Relaxed structures: Cr(110) on Hf-ended SrHfO3(101) (orthorhombic perovskite structure)

The metal film is strained to fit the substrate, and the learned potential PET-MAD placed it. DFT then relaxed the substrate's upper half and the film's two nearest planes, with the rest of the film rigid.

The substrate's slab alone (12 Hf, 36 O and 12 Sr atoms), relaxed in r2SCAN+rVV10:
60
Lattice="0 -8.1393 0 8.1563 0 0 0 0 29.6892" pbc="T T F"
O 6.045 -7.808 5.519
O 6.045 -4.402 5.519
O 2.281 -3.724 5.5
O 2.281 -0.348 5.5
Sr 0.369 -2.035 5.574
Sr 4.061 -2.036 5.59
Sr 4.154 -6.105 5.717
Sr 7.92 -6.105 5.688
O 1.788 -6.105 7.154
O 0.062 -3.698 7.348
O 0.062 -0.373 7.348
O 5.749 -2.035 7.35
Hf 2.1 -8.119 7.498
Hf 2.1 -4.091 7.498
Hf 6.171 -4.058 7.513
Hf 6.171 -0.013 7.513
O 4.136 -7.763 7.739
O 4.136 -4.447 7.739
O 6.572 -6.105 7.79
O 2.399 -2.035 7.832
Sr 0.141 -2.035 9.475
Sr 4.247 -2.035 9.549
O 1.866 -7.838 9.585
O 1.866 -4.372 9.585
O 6.409 -3.755 9.592
O 6.409 -0.316 9.592
Sr 4.013 -6.105 9.701
Sr 8.139 -6.105 9.743
O 5.948 -6.104 11.267
O 4.13 -3.784 11.392
O 1.767 -2.034 11.365
O 4.131 -0.284 11.392
Hf 2.083 -4.062 11.611
Hf 6.18 -4.064 11.605
Hf 2.082 -0.006 11.611
Hf 6.18 -0.004 11.605
O 0.053 -7.83 11.862
O 2.426 -6.104 11.901
O 0.053 -4.377 11.862
O 6.386 -2.034 12.009
O 5.926 -7.823 13.66
O 5.925 -4.379 13.66
O 2.293 -3.724 13.673
Sr 4.248 -2.034 13.675
O 2.293 -0.346 13.673
Sr 0.014 -6.103 13.838
Sr 0.102 -2.034 13.752
Sr 4.054 -6.103 13.876
O 2.03 -6.103 15.45
O 0.045 -4.026 15.395
O 6.149 -2.033 15.4
O 0.045 -0.04 15.395
Hf 6.145 -8.102 15.587
Hf 6.145 -4.102 15.587
Hf 2.103 -4.004 15.608
Hf 2.103 -0.063 15.608
O 4.123 -8.089 15.781
O 4.123 -4.116 15.782
O 6.286 -6.102 15.916
O 2.033 -2.033 16.039

The strained film alone (48 Cr atoms), relaxed in r2SCAN+rVV10:
48
Lattice="0 -8.1393 0 8.1563 0 0 0 0 29.6892" pbc="T T F"
Cr 1.495 -6.438 18.168
Cr 4.213 -6.438 18.168
Cr 6.932 -6.438 18.168
Cr 0.135 -4.403 18.168
Cr 2.854 -4.403 18.168
Cr 5.573 -4.403 18.167
Cr 1.495 -2.368 18.168
Cr 4.213 -2.368 18.168
Cr 6.932 -2.368 18.167
Cr 0.135 -0.334 18.168
Cr 2.854 -0.334 18.168
Cr 5.573 -0.334 18.168
Cr 0.135 -6.438 20.287
Cr 2.854 -6.438 20.287
Cr 5.572 -6.438 20.287
Cr 1.494 -4.403 20.287
Cr 4.213 -4.403 20.287
Cr 6.932 -4.403 20.287
Cr 0.135 -2.368 20.287
Cr 2.854 -2.368 20.287
Cr 5.572 -2.368 20.287
Cr 1.494 -0.334 20.287
Cr 4.213 -0.334 20.287
Cr 6.932 -0.334 20.287
Cr 1.494 -6.438 22.402
Cr 4.213 -6.438 22.402
Cr 6.932 -6.438 22.402
Cr 0.135 -4.403 22.402
Cr 2.854 -4.403 22.402
Cr 5.572 -4.403 22.402
Cr 1.494 -2.368 22.402
Cr 4.213 -2.368 22.402
Cr 6.932 -2.368 22.402
Cr 0.135 -0.334 22.402
Cr 2.854 -0.334 22.402
Cr 5.572 -0.334 22.402
Cr 0.135 -6.438 24.485
Cr 2.854 -6.438 24.485
Cr 5.572 -6.438 24.485
Cr 1.494 -4.403 24.485
Cr 4.213 -4.403 24.485
Cr 6.932 -4.403 24.485
Cr 0.135 -2.368 24.485
Cr 2.854 -2.368 24.485
Cr 5.572 -2.368 24.485
Cr 1.494 -0.334 24.485
Cr 4.213 -0.334 24.485
Cr 6.932 -0.334 24.485
